Relaxed structures from a DFT study of these cases:
- an N dangling bond (backed by two Si) with O in place of the N near the interface of Si4O5N2 on Si(001)
- an N dangling bond (backed by two Si) near the interface of Si4O5N2 on Si(001)

They can include metastable forms and reference structures, such as a clean host or a free molecule. Learned potentials proposed many of the starting structures, and made any amorphous part.

A periodic cell (H5N21O55Si154), relaxed in r2SCAN:
235
Lattice="11.5491 0 0 0 11.5491 0 -0.5436 -0.5228 28.8671" pbc="T T T"
O 10.92 7.286 0.17
O 3.306 11.323 0.32
O 0.398 11.354 0.296
Si 10.303 11.42 0.498
Si 2.221 3.563 0.635
Si 9.311 3.842 0.574
O 5.128 6.027 0.598
Si 4.949 11.257 0.621
Si 4.566 7.544 0.652
Si 5.219 3.296 0.818
Si 9.48 7.453 1.016
Si 2.269 7.595 1.015
Si 1.848 11.355 1.117
Si 9.564 1.789 1.813
O 5.563 8.078 1.826
Si 5.471 5.244 2.04
Si 1.797 5.526 2.012
Si 9.559 9.586 1.965
Si 5.491 1.465 2.126
Si 1.847 1.835 2.22
Si 9.376 5.517 2.232
Si 5.539 9.667 2.282
Si 1.818 9.429 2.378
Si 7.586 1.722 3.262
Si 11.362 1.863 3.405
Si 7.389 5.61 3.419
Si 11.407 5.558 3.422
Si 7.619 9.655 3.389
Si 3.646 5.559 3.505
Si 11.342 9.46 3.517
Si 3.702 1.727 3.623
Si 3.692 9.566 3.734
Si 7.496 3.651 4.733
Si 7.499 7.613 4.706
Si 7.584 -0.064 4.818
Si 11.357 7.498 4.809
Si 11.368 11.454 4.782
Si 3.699 3.686 4.914
Si 11.38 3.704 4.857
Si 3.698 7.514 4.871
Si 3.645 11.45 5.045
Si 9.409 7.533 6.135
Si 9.48 -0.103 6.191
Si 1.746 3.683 6.236
Si 5.643 3.673 6.215
Si 9.415 3.701 6.16
Si 1.736 7.535 6.185
Si 5.64 7.557 6.184
Si 5.659 11.428 6.22
Si 1.672 -0.112 6.251
Si 9.419 5.63 7.539
Si 1.709 9.476 7.533
Si 9.446 9.481 7.508
Si 1.724 1.782 7.612
Si 5.626 1.768 7.593
Si 9.454 1.795 7.57
Si 1.745 5.629 7.576
Si 5.648 5.627 7.551
Si 5.617 9.483 7.551
Si 3.68 1.754 8.921
Si 7.536 1.761 8.943
Si 3.697 5.634 8.915
Si 7.533 5.631 8.948
Si 11.354 5.632 8.925
Si 3.648 9.497 8.87
Si 7.538 9.491 8.908
Si 11.358 9.487 8.902
Si 11.364 1.781 8.958
Si -0.175 -0.16 10.311
Si 3.659 -0.167 10.284
Si 7.523 -0.159 10.32
Si -0.175 3.697 10.294
Si 3.684 3.679 10.261
Si 7.521 3.683 10.277
Si -0.174 7.588 10.271
Si 3.66 7.597 10.253
Si 7.531 7.584 10.279
Si 9.436 3.646 11.618
Si 1.77 3.66 11.636
Si 5.596 3.687 11.63
Si 9.462 7.608 11.628
Si 5.582 7.662 11.609
Si 1.763 -0.17 11.687
Si 5.564 -0.159 11.663
Si 9.455 -0.154 11.683
Si 1.747 7.561 11.654
Si 9.479 5.616 12.843
Si 5.535 5.697 12.849
Si 5.561 1.759 13.018
Si 1.753 5.589 12.963
Si 1.745 1.756 13.06
Si 9.441 1.762 13.057
Si 1.802 9.463 13.079
Si 5.614 9.524 13.112
Si 9.447 9.495 13.076
Si 7.514 5.776 14.043
Si -0.215 5.439 14.251
Si 3.691 5.674 14.311
Si -0.185 1.709 14.442
Si 7.478 1.725 14.384
Si 3.672 1.812 14.44
Si -0.153 9.42 14.4
Si 3.71 9.46 14.528
Si 7.554 9.625 14.516
Si 7.325 3.86 15.287
Si -0.127 7.364 15.53
Si 7.527 7.549 15.593
Si -0.187 -0.237 15.811
Si 3.732 -0.102 15.821
Si -0.267 3.613 15.837
Si 3.607 3.808 15.751
Si 3.728 7.474 15.875
Si 7.618 -0.016 16.061
Si 9.063 3.857 16.75
Si 5.62 4.445 16.801
Si 9.485 7.082 16.777
Si 5.774 6.799 16.948
Si 1.68 6.878 16.934
Si 1.744 0.17 17.031
H 1.728 1.669 17.047
Si 1.698 4.37 17.071
Si 5.576 -0.046 17.317
N 9.285 5.426 17.413
Si 9.679 -0.042 17.48
O 8.299 2.757 17.78
O 1.364 7.838 18.238
O 5.357 10.105 18.216
O 6.038 3.952 18.348
N 5.646 1.341 18.433
N 9.771 7.63 18.417
O 10.239 1.116 18.534
O 6.271 6.975 18.507
O 9.473 10.23 18.463
Si 6.897 2.597 18.611
O 1.972 3.708 18.557
Si 9.693 6.003 18.951
Si 1.839 -0.061 19.368
Si 9.382 8.932 19.424
O 11.121 5.436 19.469
N 3.555 -0.111 19.621
O 3.408 8.659 19.572
Si 4.422 9.931 19.56
Si 1.799 8.366 19.698
Si 4.536 1.314 19.797
Si 7.127 7.059 19.886
Si 10.862 1.318 20.04
N 1.04 1.48 19.957
Si 1.916 3.033 20.037
N 7.792 8.66 20.011
O 7.4 2.317 20.113
N 8.472 5.92 20.121
N 1.179 9.983 20.062
N 3.479 2.519 20.574
O 1.343 7.095 20.69
O 7.551 -0.306 20.794
Si 0.43 5.693 20.83
O 10.364 9.019 20.769
O 5.407 9.696 20.82
O 10.594 -0.013 20.909
O 10.145 2.496 20.898
H 6.133 6.834 20.935
O 1.315 4.287 20.983
Si 7.014 9.742 21.067
Si 7.046 1.179 21.238
Si -0.112 10.189 21.185
N 5.365 1.152 21.348
Si 8.994 5.633 21.729
N 10.729 5.859 22.04
H 2.898 0.519 22.092
Si 3.878 1.609 22.077
O 8.614 4.144 22.207
Si 9.245 2.668 22.265
O 8.005 1.629 22.456
O 8.089 6.692 22.557
O 7.328 9.275 22.603
O 0.529 10.376 22.675
Si 7.226 7.819 23.31
O 5.634 7.452 23.354
O 3.942 2.048 23.646
O 10.175 2.452 23.562
H 1.228 4.718 23.735
Si 10.922 6.139 23.733
O 10.771 7.724 24.093
Si 0.999 10.894 24.167
N 0.829 5.443 24.317
O 3.225 8.085 24.335
O 2.506 -0.062 24.381
O 9.595 5.514 24.469
O 0.047 0.557 24.638
Si 4.712 7.527 24.681
Si 3.583 1.043 24.913
Si 10.477 1.675 24.941
N 7.812 7.739 24.922
N 0.868 9.478 25.119
O 7.093 5.055 25.237
Si 8.358 6.095 25.339
Si 10.897 8.749 25.35
O 4.913 0.264 25.413
O 4.651 6.038 25.365
O 9.78 9.91 25.436
Si 2.19 8.503 25.537
O 9.199 0.924 25.597
N 5.371 8.63 25.824
O 10.981 2.79 25.986
Si 1.348 5.547 25.962
Si 7.052 8.836 26.039
N 7.269 10.555 26.022
O 3.058 1.967 26.134
Si 5.765 5.185 26.196
O 1.807 7.077 26.208
Si 8.896 11.019 26.241
O 2.5 4.488 26.383
Si 5.928 -0.079 26.648
O 2.948 9.388 26.646
O 10.877 7.916 26.733
N 5.14 3.694 26.778
Si 3.435 3.308 26.999
N 0.01 5.256 27.013
N 8.865 6.151 26.957
Si 4.441 9.111 27.171
O 6.487 1.299 27.295
Si -0.383 3.615 27.354
Si 10.46 6.508 27.433
O 6.281 6.045 27.486
O 7.458 8.388 27.554
O 9.224 11.018 27.834
Si 6.102 2.76 27.919
N 5.095 10.545 27.878
Si 7.631 6.809 27.973
O 0.756 2.829 28.175
O 4.357 7.895 28.215
O 7.471 3.442 28.444
O 9.931 3.605 28.363
H 1.211 7.318 28.525
N 3.219 3.004 28.715

A periodic cell (H5N21O55Si154, charge +1, net moment 1 μB), relaxed in r2SCAN:
235
Lattice="11.5491 0 0 0 11.5491 0 -0.5436 -0.5228 28.8671" pbc="T T T"
O 10.92 7.285 0.172
O 3.306 11.327 0.338
O 0.395 11.355 0.311
Si 10.299 11.423 0.496
Si 2.221 3.561 0.627
Si 9.309 3.844 0.571
O 5.128 6.026 0.605
Si 4.952 11.262 0.617
Si 4.571 7.545 0.651
Si 5.22 3.294 0.81
Si 9.478 7.452 1.01
Si 2.271 7.595 1.011
Si 1.846 11.357 1.123
Si 9.561 1.791 1.819
O 5.569 8.082 1.825
Si 5.471 5.241 2.042
Si 1.798 5.526 2.017
Si 9.553 9.584 1.967
Si 5.495 1.469 2.131
Si 1.843 1.841 2.23
Si 9.375 5.519 2.234
Si 5.54 9.667 2.289
Si 1.815 9.421 2.385
Si 7.587 1.722 3.267
Si 11.358 1.865 3.408
Si 7.39 5.607 3.421
Si 11.406 5.555 3.421
Si 7.618 9.657 3.396
Si 3.646 5.553 3.506
Si 11.336 9.464 3.517
Si 3.703 1.726 3.623
Si 3.688 9.563 3.737
Si 7.496 3.652 4.739
Si 7.499 7.613 4.709
Si 7.585 -0.063 4.825
Si 11.359 7.498 4.811
Si 11.367 11.454 4.79
Si 3.698 3.684 4.921
Si 11.378 3.707 4.864
Si 3.7 7.508 4.876
Si 3.647 11.445 5.051
Si 9.409 7.535 6.135
Si 9.478 -0.101 6.197
Si 1.745 3.682 6.239
Si 5.644 3.671 6.218
Si 9.415 3.702 6.164
Si 1.736 7.536 6.185
Si 5.641 7.557 6.185
Si 5.66 11.428 6.224
Si 1.671 -0.11 6.255
Si 9.42 5.631 7.539
Si 1.714 9.475 7.537
Si 9.447 9.48 7.509
Si 1.726 1.782 7.617
Si 5.625 1.769 7.598
Si 9.455 1.797 7.574
Si 1.745 5.629 7.578
Si 5.645 5.627 7.553
Si 5.617 9.483 7.553
Si 3.68 1.754 8.925
Si 7.537 1.761 8.945
Si 3.697 5.636 8.916
Si 7.533 5.633 8.946
Si 11.354 5.635 8.924
Si 3.651 9.497 8.873
Si 7.539 9.491 8.908
Si 11.358 9.488 8.902
Si 11.364 1.78 8.96
Si -0.172 -0.16 10.31
Si 3.66 -0.166 10.286
Si 7.524 -0.158 10.318
Si -0.173 3.699 10.292
Si 3.683 3.681 10.261
Si 7.52 3.686 10.274
Si -0.172 7.588 10.269
Si 3.66 7.596 10.254
Si 7.531 7.583 10.277
Si 9.437 3.646 11.615
Si 1.77 3.662 11.637
Si 5.597 3.688 11.629
Si 9.463 7.61 11.626
Si 5.584 7.662 11.61
Si 1.762 -0.17 11.688
Si 5.567 -0.159 11.664
Si 9.457 -0.155 11.679
Si 1.747 7.564 11.654
Si 9.481 5.617 12.837
Si 5.532 5.697 12.847
Si 5.562 1.762 13.016
Si 1.754 5.591 12.959
Si 1.746 1.757 13.057
Si 9.444 1.761 13.051
Si 1.803 9.464 13.08
Si 5.614 9.525 13.111
Si 9.448 9.496 13.072
Si 7.515 5.777 14.043
Si -0.215 5.44 14.251
Si 3.689 5.676 14.313
Si -0.185 1.708 14.441
Si 7.481 1.724 14.383
Si 3.671 1.812 14.44
Si -0.154 9.421 14.401
Si 3.711 9.462 14.53
Si 7.556 9.626 14.516
Si 7.324 3.859 15.282
Si -0.125 7.365 15.528
Si 7.527 7.55 15.589
Si 3.607 3.808 15.748
Si -0.184 -0.236 15.809
Si 3.731 -0.101 15.821
Si -0.264 3.613 15.833
Si 3.729 7.477 15.876
Si 7.619 -0.015 16.059
Si 9.062 3.857 16.752
Si 5.621 4.446 16.801
Si 9.485 7.081 16.78
Si 5.776 6.801 16.949
Si 1.679 6.88 16.938
Si 1.743 0.172 17.034
H 1.722 1.671 17.037
Si 1.7 4.37 17.074
Si 5.575 -0.045 17.32
N 9.286 5.425 17.41
Si 9.681 -0.041 17.484
O 8.297 2.756 17.774
O 1.362 7.841 18.237
O 5.357 10.105 18.212
O 6.04 3.953 18.343
N 5.645 1.342 18.431
N 9.769 7.63 18.415
O 10.241 1.118 18.531
O 6.276 6.975 18.503
O 9.473 10.228 18.458
Si 6.897 2.596 18.611
O 1.974 3.705 18.555
Si 9.693 6.003 18.953
Si 1.84 -0.06 19.374
Si 9.381 8.932 19.425
O 11.123 5.437 19.466
N 3.557 -0.11 19.616
O 3.408 8.659 19.567
Si 4.422 9.931 19.559
Si 1.799 8.367 19.699
Si 4.536 1.315 19.798
Si 7.126 7.059 19.887
Si 10.862 1.319 20.041
N 1.041 1.48 19.956
Si 1.916 3.033 20.038
N 7.792 8.66 20.011
O 7.402 2.316 20.111
N 8.471 5.919 20.119
N 1.18 9.984 20.063
N 3.48 2.52 20.573
O 1.343 7.095 20.688
O 7.552 -0.305 20.791
Si 0.43 5.694 20.829
O 10.365 9.018 20.766
O 5.408 9.696 20.818
O 10.592 -0.014 20.905
O 10.145 2.498 20.896
H 6.128 6.833 20.932
O 1.314 4.288 20.979
Si 7.014 9.743 21.068
Si 7.048 1.179 21.238
Si -0.113 10.19 21.186
N 5.366 1.152 21.347
Si 8.993 5.633 21.729
N 10.729 5.859 22.039
H 2.9 0.52 22.092
Si 3.879 1.611 22.077
O 8.613 4.145 22.206
Si 9.245 2.669 22.265
O 8.006 1.629 22.456
O 8.088 6.694 22.555
O 7.328 9.277 22.603
O 0.526 10.377 22.676
Si 7.225 7.82 23.308
O 5.633 7.454 23.354
O 3.944 2.048 23.647
O 10.177 2.453 23.561
H 1.226 4.714 23.738
Si 10.922 6.138 23.731
O 10.771 7.722 24.098
Si 0.997 10.895 24.166
N 0.828 5.442 24.318
O 3.223 8.089 24.336
O 2.505 -0.063 24.38
O 9.595 5.513 24.467
O 0.046 0.557 24.641
Si 4.711 7.529 24.678
Si 3.582 1.041 24.91
Si 10.476 1.675 24.939
N 7.812 7.739 24.922
N 0.867 9.48 25.121
O 7.093 5.056 25.239
Si 8.358 6.095 25.336
O 4.911 0.263 25.415
O 4.649 6.041 25.367
Si 10.897 8.749 25.351
O 9.779 9.909 25.439
Si 2.189 8.504 25.538
O 9.198 0.926 25.598
N 5.371 8.631 25.824
O 10.977 2.791 25.987
Si 1.347 5.549 25.96
Si 7.052 8.836 26.037
N 7.27 10.555 26.025
O 3.057 1.965 26.134
Si 5.764 5.188 26.193
O 1.806 7.078 26.21
Si 8.896 11.021 26.238
O 2.498 4.489 26.388
Si 5.929 -0.078 26.645
O 10.877 7.919 26.738
O 2.946 9.387 26.652
N 5.139 3.695 26.777
Si 3.435 3.308 26.991
N 0.01 5.258 27.016
N 8.864 6.15 26.956
Si 4.44 9.111 27.168
O 6.489 1.298 27.297
Si -0.385 3.617 27.351
Si 10.46 6.509 27.431
O 6.279 6.043 27.489
O 7.457 8.388 27.554
O 9.225 11.022 27.835
Si 6.104 2.76 27.911
N 5.093 10.546 27.88
Si 7.629 6.808 27.967
O 0.753 2.828 28.176
O 4.359 7.901 28.22
O 7.469 3.443 28.446
O 9.935 3.604 28.371
H 1.209 7.319 28.524
N 3.219 3.001 28.715

A periodic cell (H5N21O55Si154), relaxed in HSE06:
235
Lattice="11.5491 0 0 0 11.5491 0 -0.5436 -0.5228 28.8671" pbc="T T T"
O 10.921 7.275 0.167
O 3.3 11.317 0.339
O 0.392 11.356 0.323
Si 10.301 11.418 0.521
Si 2.22 3.569 0.645
Si 9.312 3.829 0.579
O 5.128 6.034 0.619
Si 4.941 11.253 0.628
Si 4.567 7.548 0.676
Si 5.203 3.303 0.822
Si 9.486 7.449 1.011
Si 2.27 7.592 1.042
Si 1.845 11.355 1.134
Si 9.568 1.787 1.832
O 5.563 8.082 1.847
Si 1.803 5.523 2.035
Si 9.563 9.579 1.977
Si 5.485 1.468 2.127
Si 5.466 5.245 2.053
Si 1.852 1.838 2.23
Si 9.38 5.513 2.231
Si 5.537 9.67 2.296
Si 1.817 9.43 2.396
Si 7.583 1.721 3.267
Si 11.367 1.865 3.417
Si 7.393 5.606 3.425
Si 11.407 5.555 3.432
Si 7.621 9.653 3.397
Si 3.649 5.561 3.523
Si 11.341 9.458 3.532
Si 3.705 1.728 3.633
Si 3.693 9.568 3.748
Si 7.497 3.649 4.738
Si 7.502 7.611 4.71
Si 7.586 -0.064 4.823
Si 11.358 7.495 4.818
Si 11.37 11.455 4.79
Si 3.703 3.685 4.925
Si 11.382 3.704 4.867
Si 3.7 7.516 4.882
Si 3.647 11.452 5.056
Si 9.409 7.532 6.141
Si 9.481 -0.101 6.195
Si 1.749 3.683 6.243
Si 5.648 3.672 6.222
Si 9.415 3.7 6.166
Si 1.737 7.534 6.192
Si 5.644 7.557 6.189
Si 5.663 11.428 6.225
Si 1.672 -0.111 6.257
Si 9.42 5.629 7.543
Si 1.711 9.477 7.536
Si 9.447 9.481 7.509
Si 1.726 1.782 7.617
Si 5.63 1.767 7.598
Si 9.456 1.795 7.574
Si 1.748 5.629 7.582
Si 5.651 5.628 7.555
Si 5.621 9.483 7.554
Si 3.682 1.754 8.922
Si 7.539 1.76 8.947
Si 3.701 5.635 8.917
Si 11.355 5.633 8.926
Si 3.651 9.498 8.87
Si 7.542 9.492 8.909
Si 11.359 9.488 8.903
Si 11.366 1.781 8.96
Si 7.536 5.632 8.951
Si -0.173 -0.16 10.312
Si 3.661 -0.167 10.284
Si 7.527 -0.159 10.321
Si -0.172 3.698 10.293
Si 3.688 3.679 10.259
Si 7.524 3.684 10.276
Si -0.172 7.59 10.27
Si 3.662 7.599 10.252
Si 7.534 7.585 10.279
Si 9.439 3.647 11.615
Si 1.774 3.662 11.632
Si 5.6 3.685 11.626
Si 9.466 7.611 11.626
Si 5.584 7.664 11.606
Si 1.765 -0.169 11.685
Si 5.567 -0.16 11.661
Si 9.459 -0.153 11.682
Si 1.748 7.563 11.651
Si 9.485 5.618 12.836
Si 5.537 5.697 12.838
Si 5.565 1.76 13.014
Si 1.757 5.591 12.957
Si 1.748 1.759 13.055
Si 9.445 1.764 13.053
Si 1.803 9.464 13.077
Si 5.617 9.524 13.11
Si 9.45 9.497 13.074
Si 7.516 5.777 14.028
Si -0.211 5.443 14.244
Si 3.696 5.673 14.3
Si -0.182 1.715 14.435
Si 7.482 1.725 14.377
Si 3.675 1.813 14.432
Si -0.152 9.423 14.398
Si 3.712 9.458 14.523
Si 7.556 9.627 14.513
Si 7.331 3.864 15.274
Si -0.123 7.365 15.527
Si 7.532 7.543 15.578
Si 3.611 3.81 15.737
Si -0.186 -0.229 15.803
Si 3.73 -0.1 15.811
Si -0.265 3.62 15.827
Si 3.738 7.468 15.862
Si 7.616 -0.012 16.055
Si 9.063 3.862 16.742
Si 5.623 4.446 16.784
Si 9.485 7.075 16.768
Si 5.784 6.797 16.938
Si 1.692 6.873 16.92
Si 1.744 0.189 17.017
H 1.728 1.688 17.012
Si 1.703 4.371 17.057
Si 5.569 -0.038 17.311
N 9.29 5.426 17.413
Si 9.678 -0.037 17.472
O 8.29 2.755 17.758
O 1.393 7.827 18.23
O 5.351 10.118 18.209
O 6.034 3.948 18.327
N 5.637 1.348 18.42
N 9.758 7.635 18.403
O 9.471 10.23 18.443
O 10.235 1.113 18.533
O 1.971 3.712 18.544
O 6.287 6.979 18.493
Si 6.893 2.596 18.593
Si 9.69 6.013 18.948
Si 1.84 -0.051 19.354
Si 9.382 8.939 19.41
O 11.117 5.456 19.472
N 3.554 -0.1 19.608
O 3.416 8.67 19.573
Si 4.422 9.945 19.554
Si 1.81 8.369 19.686
Si 4.532 1.324 19.785
N 1.04 1.487 19.942
Si 7.133 7.072 19.876
Si 10.864 1.315 20.035
Si 1.913 3.042 20.023
N 7.796 8.674 20.006
N 1.188 9.987 20.042
O 7.399 2.312 20.092
N 8.474 5.936 20.121
N 3.472 2.523 20.564
O 1.347 7.105 20.682
O 10.375 9.024 20.743
O 7.549 -0.3 20.811
Si 0.432 5.708 20.826
O 5.409 9.71 20.81
O 10.611 -0.018 20.901
O 10.147 2.478 20.908
H 6.132 6.851 20.922
O 1.312 4.299 20.966
Si 7.012 9.747 21.067
Si 7.04 1.189 21.226
Si -0.098 10.186 21.17
N 5.36 1.166 21.33
Si 8.998 5.645 21.726
N 10.733 5.878 22.039
H 2.901 0.516 22.079
Si 3.874 1.611 22.064
O 8.635 4.15 22.193
Si 9.242 2.667 22.267
O 7.985 1.651 22.446
O 8.078 6.689 22.555
O 7.316 9.267 22.598
O 0.542 10.364 22.661
Si 7.213 7.815 23.306
O 5.623 7.452 23.356
O 3.946 2.039 23.634
O 10.15 2.439 23.576
H 1.222 4.727 23.728
Si 10.917 6.146 23.734
O 10.766 7.725 24.108
Si 0.998 10.886 24.154
N 0.817 5.44 24.318
O 3.225 8.074 24.344
O 2.495 -0.051 24.372
O 9.586 5.523 24.457
O 0.031 0.539 24.616
Si 4.713 7.522 24.689
Si 3.584 1.043 24.905
Si 10.472 1.657 24.946
N 7.796 7.738 24.919
N 0.871 9.473 25.113
O 7.097 5.053 25.245
Si 8.354 6.101 25.334
O 4.902 0.252 25.413
O 4.663 6.036 25.372
Si 10.902 8.745 25.364
Si 2.188 8.491 25.54
O 9.777 9.894 25.473
O 9.206 0.907 25.619
N 5.364 8.626 25.834
O 10.995 2.763 25.992
Si 1.339 5.538 25.959
Si 7.044 8.834 26.043
N 7.263 10.552 26.037
O 3.07 1.974 26.124
Si 5.773 5.184 26.204
O 1.8 7.065 26.204
Si 8.893 11.008 26.268
O 2.494 4.482 26.377
Si 5.913 -0.086 26.652
O 10.896 7.906 26.741
O 2.942 9.367 26.654
N 5.14 3.698 26.788
N 8.87 6.161 26.948
Si 3.435 3.311 26.997
N 0.002 5.242 27.008
Si 4.434 9.103 27.183
O 6.458 1.295 27.299
Si -0.391 3.602 27.354
Si 10.464 6.501 27.432
O 6.293 6.036 27.494
O 7.455 8.383 27.552
Si 6.089 2.754 27.929
N 5.081 10.54 27.884
O 9.214 11.012 27.861
Si 7.639 6.808 27.967
O 0.739 2.836 28.202
O 4.354 7.901 28.24
O 9.908 3.585 28.343
O 7.456 3.413 28.474
H 1.215 7.298 28.549
N 3.21 3.012 28.713

A periodic cell (H5N21O55Si154, charge +1, net moment 1 μB), relaxed in HSE06:
235
Lattice="11.5491 0 0 0 11.5491 0 -0.5436 -0.5228 28.8671" pbc="T T T"
O 10.921 7.273 0.169
O 0.391 11.356 0.338
O 3.301 11.322 0.357
Si 10.297 11.421 0.518
Si 2.22 3.567 0.639
Si 9.31 3.831 0.574
O 5.13 6.033 0.626
Si 4.944 11.258 0.624
Si 4.572 7.548 0.676
Si 5.202 3.301 0.815
Si 9.484 7.447 1.005
Si 2.273 7.59 1.039
Si 1.843 11.357 1.14
Si 9.566 1.79 1.837
O 5.566 8.084 1.851
Si 1.804 5.522 2.041
Si 9.558 9.577 1.978
Si 5.49 1.472 2.134
Si 5.468 5.242 2.056
Si 1.849 1.844 2.242
Si 9.38 5.515 2.233
Si 5.537 9.669 2.303
Si 1.814 9.422 2.402
Si 7.585 1.722 3.272
Si 11.364 1.867 3.421
Si 7.395 5.603 3.427
Si 11.406 5.553 3.432
Si 7.621 9.655 3.403
Si 3.649 5.554 3.524
Si 11.336 9.463 3.532
Si 3.707 1.727 3.633
Si 3.688 9.566 3.752
Si 7.498 3.65 4.744
Si 7.502 7.611 4.713
Si 7.587 -0.063 4.829
Si 11.36 7.495 4.82
Si 11.369 11.455 4.797
Si 3.702 3.683 4.933
Si 11.38 3.707 4.874
Si 3.702 7.51 4.888
Si 3.648 11.448 5.062
Si 9.409 7.534 6.14
Si 9.479 -0.1 6.201
Si 1.748 3.683 6.246
Si 5.649 3.671 6.225
Si 9.415 3.701 6.17
Si 1.737 7.535 6.192
Si 5.646 7.557 6.191
Si 5.664 11.428 6.229
Si 1.671 -0.109 6.262
Si 9.422 5.631 7.543
Si 1.716 9.476 7.54
Si 9.449 9.481 7.511
Si 1.727 1.783 7.622
Si 5.629 1.768 7.603
Si 9.457 1.797 7.578
Si 1.748 5.629 7.583
Si 5.648 5.627 7.557
Si 5.621 9.483 7.556
Si 3.683 1.754 8.926
Si 7.54 1.76 8.948
Si 3.701 5.637 8.918
Si 7.536 5.635 8.949
Si 11.355 5.636 8.926
Si 3.654 9.498 8.873
Si 7.543 9.492 8.91
Si 11.359 9.49 8.902
Si 11.365 1.781 8.962
Si -0.17 -0.159 10.31
Si 3.663 -0.166 10.286
Si 7.528 -0.158 10.32
Si -0.17 3.701 10.291
Si 3.686 3.682 10.259
Si 7.523 3.687 10.272
Si -0.17 7.59 10.268
Si 3.662 7.598 10.253
Si 7.533 7.585 10.277
Si 9.44 3.648 11.612
Si 1.773 3.664 11.633
Si 5.6 3.687 11.625
Si 9.466 7.614 11.623
Si 5.585 7.665 11.607
Si 1.765 -0.169 11.687
Si 5.569 -0.159 11.662
Si 9.46 -0.153 11.679
Si 1.749 7.566 11.651
Si 9.486 5.619 12.83
Si 5.534 5.697 12.836
Si 5.565 1.763 13.011
Si 9.447 1.763 13.047
Si 1.757 5.594 12.953
Si 1.749 1.76 13.052
Si 1.805 9.465 13.078
Si 5.617 9.525 13.108
Si 9.45 9.498 13.071
Si 7.517 5.779 14.027
Si -0.211 5.444 14.244
Si 3.694 5.675 14.302
Si -0.182 1.714 14.435
Si 7.485 1.725 14.376
Si 3.674 1.814 14.432
Si -0.153 9.424 14.398
Si 3.713 9.46 14.524
Si 7.557 9.629 14.512
Si 7.329 3.864 15.27
Si -0.122 7.365 15.525
Si 7.532 7.545 15.574
Si 3.611 3.81 15.734
Si -0.185 -0.229 15.801
Si 3.729 -0.099 15.811
Si -0.263 3.62 15.823
Si 3.739 7.471 15.862
Si 7.616 -0.011 16.054
Si 9.062 3.861 16.744
Si 5.625 4.448 16.783
Si 9.484 7.074 16.77
Si 5.785 6.799 16.939
Si 1.69 6.875 16.923
Si 1.743 0.19 17.02
H 1.723 1.69 17.002
Si 1.704 4.371 17.06
Si 5.568 -0.036 17.314
N 9.29 5.425 17.41
Si 9.68 -0.036 17.476
O 8.289 2.754 17.752
O 1.39 7.831 18.227
O 5.35 10.118 18.204
O 6.037 3.949 18.321
N 5.637 1.35 18.418
N 9.756 7.634 18.4
O 9.47 10.228 18.437
O 10.237 1.115 18.531
O 1.972 3.711 18.541
O 6.291 6.98 18.489
Si 6.893 2.596 18.594
Si 9.689 6.013 18.949
Si 1.841 -0.05 19.359
Si 9.381 8.939 19.41
O 11.117 5.457 19.467
N 3.555 -0.1 19.604
O 3.415 8.67 19.566
Si 4.422 9.944 19.553
Si 1.81 8.37 19.686
Si 4.532 1.325 19.786
N 1.04 1.488 19.94
Si 7.133 7.073 19.878
Si 10.865 1.316 20.037
Si 1.913 3.042 20.025
N 7.795 8.674 20.005
N 1.188 9.989 20.042
O 7.4 2.311 20.09
N 8.473 5.936 20.12
N 3.473 2.524 20.563
O 1.347 7.105 20.678
O 10.376 9.024 20.739
O 7.549 -0.299 20.808
Si 0.431 5.709 20.824
O 5.41 9.71 20.807
O 10.611 -0.018 20.898
O 10.147 2.479 20.907
H 6.128 6.851 20.919
O 1.312 4.3 20.962
Si 7.012 9.748 21.066
Si 7.041 1.189 21.227
Si -0.098 10.186 21.17
N 5.361 1.167 21.328
Si 8.997 5.644 21.727
N 10.733 5.879 22.037
H 2.901 0.518 22.079
Si 3.875 1.613 22.065
O 8.634 4.151 22.192
Si 9.242 2.668 22.266
O 7.986 1.651 22.446
O 8.077 6.69 22.554
O 7.315 9.268 22.597
O 0.54 10.362 22.661
Si 7.213 7.816 23.305
O 5.623 7.453 23.357
O 3.948 2.038 23.636
O 10.151 2.44 23.575
H 1.234 4.738 23.724
Si 10.917 6.146 23.732
O 10.764 7.723 24.111
Si 0.997 10.885 24.153
N 0.817 5.44 24.319
O 3.224 8.076 24.347
O 2.496 -0.054 24.372
O 9.586 5.521 24.456
O 0.03 0.536 24.618
Si 4.711 7.523 24.687
Si 3.583 1.04 24.902
Si 10.472 1.656 24.943
N 7.796 7.737 24.919
N 0.87 9.473 25.116
O 7.097 5.053 25.246
Si 8.355 6.1 25.33
O 4.901 0.251 25.416
O 4.661 6.038 25.374
Si 10.902 8.745 25.365
Si 2.186 8.491 25.543
O 9.776 9.893 25.477
O 9.205 0.908 25.62
N 5.364 8.627 25.836
O 10.994 2.761 25.993
Si 1.339 5.539 25.958
Si 7.045 8.833 26.042
N 7.264 10.551 26.041
O 3.07 1.969 26.125
Si 5.772 5.185 26.201
O 1.801 7.064 26.211
Si 8.893 11.01 26.265
O 2.492 4.481 26.381
Si 5.915 -0.086 26.649
O 10.897 7.908 26.745
O 2.939 9.365 26.662
N 5.138 3.698 26.787
N 8.869 6.159 26.947
Si 3.434 3.309 26.99
N 0.002 5.242 27.01
Si 4.434 9.103 27.181
O 6.46 1.293 27.302
Si -0.393 3.602 27.35
Si 10.464 6.501 27.429
O 6.29 6.033 27.498
O 7.454 8.383 27.554
Si 6.089 2.754 27.921
N 5.08 10.541 27.886
O 9.216 11.016 27.862
Si 7.637 6.807 27.961
O 0.733 2.835 28.206
O 4.358 7.907 28.248
O 9.907 3.585 28.345
O 7.451 3.415 28.481
H 1.213 7.298 28.548
N 3.209 3.008 28.713
